Relaxed structures: F-43m GaSb(110) on Fm-3m LiF(100)

3 cells of GaSb(110) on 10 of LiF(100), with [001] along [01-3]; the film is strained by +2.6% and −3.2% in the plane and −0.2% along its normal. The learned potential PET-MAD placed the film on the substrate, for up to three pairs of terminations. DFT then relaxed up to 6 Å on each side of the interface, with the rest of the substrate held and the rest of the film rigid, and the same atoms of each slab alone.

The interface (90 F, 33 Ga, 90 Li and 33 Sb atoms), relaxed in r2SCAN+rVV10:
246
Lattice="2.8046 5.6093 0 -11.2186 5.6093 0 0 0 56" pbc="T T F"
F -1.398 1.402 7.565
Li -2.803 2.803 7.648
Li 0.001 2.803 7.648
F -7.007 4.207 7.565
F -4.202 4.207 7.565
F -1.398 4.207 7.565
F 1.407 4.207 7.565
Li -8.412 5.607 7.648
Li -5.608 5.607 7.648
Li -2.803 5.607 7.648
Li 0.001 5.607 7.648
F -9.812 7.011 7.565
F -7.007 7.011 7.565
F -4.202 7.011 7.565
F -1.398 7.011 7.565
Li -8.412 8.412 7.648
Li -5.608 8.412 7.648
Li -2.803 8.412 7.648
F -7.007 9.816 7.565
Li -8.412 11.217 7.648
Li -1.398 1.404 9.581
F -5.607 2.804 9.592
F -2.802 2.804 9.592
F 0.003 2.804 9.592
Li -7.007 4.209 9.581
Li -4.203 4.209 9.581
Li -1.398 4.209 9.581
Li 1.407 4.209 9.581
F -11.216 5.609 9.592
F -8.411 5.609 9.592
F -5.607 5.609 9.592
F -2.802 5.609 9.592
F 0.003 5.609 9.592
Li -9.812 7.013 9.581
Li -7.007 7.013 9.581
Li -4.203 7.013 9.581
Li -1.398 7.013 9.581
F -8.411 8.413 9.592
F -5.607 8.413 9.592
Li -7.007 9.818 9.581
Li 0 0 11.581
F -1.402 1.402 11.581
Li -5.609 2.805 11.581
Li -2.805 2.805 11.581
Li 0 2.805 11.581
F -7.012 4.207 11.581
F -4.207 4.207 11.581
F -1.402 4.207 11.581
F 1.402 4.207 11.581
Li -8.414 5.609 11.581
Li -5.609 5.609 11.581
Li -2.805 5.609 11.581
Li 0 5.609 11.581
F -9.816 7.012 11.581
F -7.012 7.012 11.581
F -4.207 7.012 11.581
F -1.402 7.012 11.581
Li -8.414 8.414 11.581
Li -5.609 8.414 11.581
F -7.012 9.816 11.581
F 0 0 13.564
Li -1.402 1.402 13.564
F -5.609 2.805 13.564
F -2.805 2.805 13.564
F 0 2.805 13.564
Li -7.012 4.207 13.564
Li -4.207 4.207 13.564
Li -1.402 4.207 13.564
Li 1.402 4.207 13.564
F -8.414 5.609 13.564
F -5.609 5.609 13.564
F -2.805 5.609 13.564
F 0 5.609 13.564
Li -9.816 7.012 13.564
Li -7.012 7.012 13.564
Li -4.207 7.012 13.564
Li -1.402 7.012 13.564
F -8.414 8.414 13.564
F -5.609 8.414 13.564
Li -7.012 9.816 13.564
Li 0 0 15.547
F -1.402 1.402 15.547
Li -5.609 2.805 15.547
Li -2.805 2.805 15.547
Li 0 2.805 15.547
F -7.012 4.207 15.547
F -4.207 4.207 15.547
F -1.402 4.207 15.547
F 1.402 4.207 15.547
Li -8.414 5.609 15.547
Li -5.609 5.609 15.547
Li -2.805 5.609 15.547
Li 0 5.609 15.547
F -9.816 7.012 15.547
F -7.012 7.012 15.547
F -4.207 7.012 15.547
F -1.402 7.012 15.547
Li -8.414 8.414 15.547
Li -5.609 8.414 15.547
F -7.012 9.816 15.547
F 0 0 17.53
Li -1.402 1.402 17.53
F -5.609 2.805 17.53
F -2.805 2.805 17.53
F 0 2.805 17.53
Li -7.012 4.207 17.53
Li -4.207 4.207 17.53
Li -1.402 4.207 17.53
Li 1.402 4.207 17.53
F -8.414 5.609 17.53
F -5.609 5.609 17.53
F -2.805 5.609 17.53
F 0 5.609 17.53
Li -9.816 7.012 17.53
Li -7.012 7.012 17.53
Li -4.207 7.012 17.53
Li -1.402 7.012 17.53
F -8.414 8.414 17.53
F -5.609 8.414 17.53
Li -7.012 9.816 17.53
Li -0.001 0.003 19.522
F -1.404 1.404 19.522
Li -5.608 2.806 19.525
Li -2.805 2.807 19.524
Li -0.001 2.804 19.523
F -7.011 4.207 19.525
F -4.207 4.207 19.523
F -1.402 4.208 19.523
F 1.403 4.208 19.521
Li -8.413 5.611 19.523
Li -5.607 5.608 19.524
Li -2.806 5.608 19.525
Li 0 5.61 19.521
F -9.817 7.013 19.521
F -7.009 7.011 19.522
F -4.204 7.011 19.526
F -1.401 7.013 19.525
Li -8.414 8.412 19.52
Li -5.608 8.413 19.524
F -7.01 9.817 19.523
F 0.001 0.009 21.505
Li -1.403 1.406 21.52
F -5.608 2.807 21.514
F -2.797 2.817 21.515
F -0.003 2.808 21.514
Li -7.01 4.205 21.522
Li -4.205 4.203 21.53
Li -1.401 4.208 21.519
Li 1.401 4.21 21.511
F -8.412 5.615 21.514
F -5.606 5.611 21.514
F -2.802 5.602 21.52
F -0.002 5.604 21.507
Li -9.819 7.01 21.523
Li -7.009 7.011 21.519
Li -4.201 7.015 21.527
Li -1.399 7.013 21.518
F -8.414 8.408 21.501
F -5.608 8.413 21.513
Li -7.013 9.824 21.512
Li -8.409 8.416 23.436
Li -0.003 0.007 23.482
F -1.403 1.414 23.504
Li -5.602 2.809 23.496
Li -2.804 2.806 23.479
Li -0.004 2.803 23.475
F -7.005 4.212 23.516
F -4.202 4.212 23.541
F 1.403 4.193 23.49
Li -8.415 5.606 23.482
Li -5.612 5.608 23.457
Li -2.797 5.602 23.478
Li 0.005 5.611 23.471
F -7.012 7.015 23.536
F -4.213 7.012 23.537
F -1.387 7.003 23.478
Li -5.606 8.425 23.474
F -7.026 9.826 23.489
F -1.397 4.216 23.577
F -9.81 7.015 23.551
Sb 1.405 5.172 26.636
Sb -2.358 7.067 26.651
Sb -6.093 8.894 26.65
Ga -1.081 4.916 27.348
Ga -4.818 6.769 27.424
Ga -8.567 8.631 27.399
Ga -0.836 0.738 28.963
Ga -4.554 2.602 28.978
Sb -1.969 3.12 29.039
Ga -8.309 4.469 28.968
Sb -5.723 4.96 29.072
Sb -9.466 6.835 29.067
Ga -1.272 4.511 31.199
Sb 1.311 5.016 31.175
Ga -5.011 6.387 31.204
Sb -2.423 6.878 31.18
Ga -8.754 8.257 31.203
Sb -6.169 8.75 31.178
Ga -0.808 0.767 33.341
Ga -4.548 2.636 33.341
Sb -1.965 3.128 33.342
Ga -8.287 4.506 33.341
Sb -5.705 4.998 33.342
Sb -9.444 6.868 33.342
Ga -1.276 4.506 35.496
Sb 1.307 4.998 35.497
Ga -5.015 6.376 35.496
Sb -2.433 6.868 35.497
Ga -8.755 8.246 35.496
Sb -6.172 8.737 35.497
Ga -0.808 0.767 37.651
Ga -4.548 2.636 37.651
Sb -1.965 3.128 37.652
Ga -8.287 4.506 37.651
Sb -5.705 4.998 37.652
Sb -9.444 6.868 37.652
Ga -1.276 4.506 39.806
Sb 1.307 4.998 39.807
Ga -5.015 6.376 39.806
Sb -2.433 6.868 39.807
Ga -8.755 8.246 39.806
Sb -6.172 8.737 39.807
Ga -0.808 0.767 41.961
Ga -4.548 2.636 41.961
Sb -1.965 3.128 41.962
Ga -8.287 4.506 41.961
Sb -5.705 4.998 41.962
Sb -9.444 6.868 41.962
Ga -1.268 4.515 44.101
Sb 1.318 5.016 44.136
Ga -5.008 6.384 44.101
Sb -2.421 6.886 44.136
Ga -8.747 8.254 44.101
Sb -6.16 8.756 44.136
Sb -1.968 3.118 46.242
Sb -5.708 4.987 46.242
Sb -9.448 6.857 46.242
Ga -0.818 0.743 46.365
Ga -4.558 2.613 46.365
Ga -8.297 4.483 46.365
Ga -1.068 4.926 47.897
Ga -4.808 6.796 47.897
Ga -8.547 8.665 47.897
Sb 1.397 5.182 48.689
Sb -2.343 7.052 48.689
Sb -6.082 8.922 48.689

The strained slab of F-43m GaSb(110) alone (33 Ga and 33 Sb atoms), relaxed in r2SCAN+rVV10:
66
Lattice="2.8046 5.6093 0 -11.2186 5.6093 0 0 0 35.84" pbc="T T F"
Sb 1.405 5.184 6.891
Sb -2.335 7.054 6.891
Sb -6.074 8.924 6.891
Ga -1.06 4.929 7.68
Ga -4.8 6.799 7.68
Ga -8.539 8.669 7.68
Ga -0.811 0.748 9.219
Ga -4.551 2.618 9.219
Ga -8.29 4.487 9.219
Sb -1.965 3.116 9.333
Sb -5.704 4.986 9.333
Sb -9.444 6.855 9.332
Sb 1.327 5.022 11.435
Sb -2.413 6.892 11.435
Sb -6.153 8.762 11.435
Ga -1.258 4.527 11.476
Ga -4.998 6.397 11.476
Ga -8.738 8.266 11.476
Ga -0.798 0.775 13.609
Ga -4.538 2.644 13.609
Sb -1.956 3.136 13.61
Ga -8.278 4.514 13.609
Sb -5.695 5.006 13.61
Sb -9.435 6.876 13.61
Ga -1.266 4.514 15.764
Sb 1.316 5.006 15.765
Ga -5.005 6.384 15.764
Sb -2.423 6.876 15.765
Ga -8.745 8.254 15.764
Sb -6.163 8.745 15.765
Ga -0.798 0.775 17.919
Ga -4.538 2.644 17.919
Sb -1.956 3.136 17.92
Ga -8.278 4.514 17.919
Sb -5.695 5.006 17.92
Sb -9.435 6.876 17.92
Ga -1.266 4.514 20.075
Sb 1.316 5.006 20.075
Ga -5.005 6.384 20.075
Sb -2.423 6.876 20.075
Ga -8.745 8.254 20.075
Sb -6.163 8.745 20.075
Ga -0.798 0.775 22.23
Ga -4.538 2.644 22.23
Sb -1.956 3.136 22.23
Ga -8.278 4.514 22.23
Sb -5.695 5.006 22.23
Sb -9.435 6.876 22.23
Ga -1.259 4.523 24.369
Sb 1.328 5.024 24.405
Ga -4.998 6.392 24.369
Sb -2.411 6.894 24.405
Ga -8.738 8.262 24.369
Sb -6.151 8.764 24.405
Sb -1.959 3.126 26.511
Sb -5.698 4.995 26.511
Sb -9.438 6.865 26.511
Ga -0.808 0.751 26.633
Ga -4.548 2.621 26.633
Ga -8.287 4.491 26.633
Ga -1.058 4.934 28.165
Ga -4.798 6.804 28.165
Ga -8.537 8.674 28.165
Sb 1.406 5.19 28.958
Sb -2.333 7.06 28.958
Sb -6.072 8.93 28.958
